Crystal record: TaZr2 (P6/mmm)

TaZr2 was modelled from HfZr2 (P6/mmm; itself a constructed crystal) by replacing Hf by Ta.

Our DFT code relaxed the cell in r2SCAN, with our DFT code's soft PAW datasets, plane waves to 500 eV, Gaussian smearing of 0.1 eV. A copy was also relaxed with the hybrid HSE06 (our DFT code), PBEsol (our DFT code) and the machine-learned potential SevenNet-0.

Computing times, on virtual CPUs of a shared AMD EPYC server
Method | k-points | One run
r2SCAN (our DFT code) | 9×9×13 | 24 s on 1 CPU
r2SCAN (VASP) | 9×9×13 | not given
PBEsol (our DFT code) | 9×9×13 | 18 s on 1 CPU
r2SCAN+SOC (VASP) | 9×9×13 | not given
r2SCAN+D3(BJ)-ATM (our DFT code) | 9×9×13 | 30 s on 1 CPU
HSE06 (our DFT code) | 7×7×11 | 38 s on 2 CPUs
RPA@PBEsol (VASP) | n/a | not given
SevenNet-0 | n/a | under 1 s on 1 CPU
One run is the wall time to compute the 3-atom cell from scratch, at fixed geometry with those k-points, plus any analysis of its bands, orbitals and charges, which differs between methods. The RPA's time for a cell covers about twenty starts of its program, on the primitive cell and several k-meshes, which count as one run.

A machine-learned potential finds that this structure, once disturbed, distorts and gains at least 46 meV per atom. HSE06 tends to make a metal's bands too wide and its moments too large, so a GGA is often nearer to measurement. The density of states is a broadened average over interpolated bands, and can be 20% or more from the value at the Fermi level itself.

{"space_group": "P6/mmm (No. 191)", "abc_angstrom": [4.953, 4.953, 2.948], "angles": [90, 90, 120], "sites": [["Zr", "2d", 0.3333, 0.6667, 0.5], ["Ta", "1a", 0, 0, 0]]}

Formation energy (eV/atom): r2SCAN gives 0.157, HSE06 gives 0.167, PBEsol gives 0.151, SevenNet-0 gives 0.212
Volume per atom (Å³): r2SCAN gives 20.87, HSE06 gives 20.87, PBEsol gives 20.20, SevenNet-0 gives 21.01
Bulk modulus (GPa): HSE06 gives 128, PBEsol gives 131, SevenNet-0 gives 112
Density of states at E_F (states/eV per atom): r2SCAN gives 1.18, HSE06 gives 0.88, PBEsol gives 1.25
Shear modulus (GPa): HSE06 gives 46, PBEsol gives 37, SevenNet-0 gives 15
Debye temperature from elasticity (K): HSE06 gives 265, PBEsol gives 238, SevenNet-0 gives 155
Highest phonon at Γ (cm⁻¹): r2SCAN gives 181, HSE06 gives 179, PBEsol gives 184, SevenNet-0 gives 155

It has no band gap in r2SCAN, and the states at the Fermi level are mainly Zr d and Ta d. It has none in HSE06 either.

At 0 K, r2SCAN finds no imaginary vibration at the zone centre, though SevenNet-0 finds it unstable, with imaginary vibration at the zone centre (down to 72i cm⁻¹). In r2SCAN it is unstable against its elements. The RPA's numerical error is about 5 meV per atom in a crystal with a clear gap and 15 in one without (40 in a magnetic metal), or at times three times that, so it doesn't resolve smaller differences. In RPA@PBEsol (VASP), at the r2SCAN geometry and so with some strain energy, this crystal's formation energy from the elements is 0.171 eV/atom.